Relaxed crystal structures

MgNi5As2 (Immm), relaxed in PBEsol:
{"group": "Immm", "cell": {"a": 3.442, "b": 6.614, "c": 9.143}, "sites": [["Mg", "2a", 0, 0, 0], ["Ni", "2d", 0.5, 0, 0.5], ["Ni", "8l", 0, 0.1946, 0.3603], ["As", "4j", 0.5, 0, 0.2486]]}

BaIrAs (P213), relaxed in r2SCAN:
{"group": "P2_13", "cell": {"a": 6.697}, "sites": [["Ba", "4a", 0.1163, 0.1163, 0.1163], ["Ir", "4a", 0.844, 0.844, 0.844], ["As", "4a", 0.4059, 0.4059, 0.4059]]}

Sr2Pt7AlAs3 (I-4m2), relaxed in r2SCAN:
{"group": "I-4m2", "cell": {"a": 4.152, "c": 28.026}, "sites": [["Sr", "4e", 0, 0, 0.337], ["Pt", "2a", 0, 0, 0], ["Pt", "4e", 0, 0, 0.2037], ["Pt", "4f", 0, 0.5, 0.0639], ["Pt", "4f", 0, 0.5, 0.566], ["Al", "2b", 0, 0, 0.5], ["As", "2c", 0, 0.5, 0.25], ["As", "4e", 0, 0, 0.1166]]}

Ca2Pt7AlAs3 (I-4m2), relaxed in r2SCAN:
{"group": "I-4m2", "cell": {"a": 4.06, "c": 28.258}, "sites": [["Ca", "4e", 0, 0, 0.3357], ["Pt", "2a", 0, 0, 0], ["Pt", "4e", 0, 0, 0.2029], ["Pt", "4f", 0, 0.5, 0.0656], ["Pt", "4f", 0, 0.5, 0.568], ["Al", "2b", 0, 0, 0.5], ["As", "2c", 0, 0.5, 0.25], ["As", "4e", 0, 0, 0.1188]]}

Sr2Pt7AlAs3 (I-4m2), relaxed in PBEsol:
{"group": "I-4m2", "cell": {"a": 4.114, "c": 28.013}, "sites": [["Sr", "4e", 0, 0, 0.337], ["Pt", "2a", 0, 0, 0], ["Pt", "4e", 0, 0, 0.2039], ["Pt", "4f", 0, 0.5, 0.0645], ["Pt", "4f", 0, 0.5, 0.5662], ["Al", "2b", 0, 0, 0.5], ["As", "2c", 0, 0.5, 0.25], ["As", "4e", 0, 0, 0.1171]]}

Mg6Ni16As7 (Fm-3m), relaxed in r2SCAN:
{"group": "Fm-3m", "cell": {"a": 11.432}, "sites": [["Mg", "24e", 0.2001, 0, 0], ["Ni", "32f", 0.168, 0.168, 0.168], ["Ni", "32f", 0.3817, 0.3817, 0.3817], ["As", "4b", 0.5, 0.5, 0.5], ["As", "24d", 0, 0.25, 0.25]]}
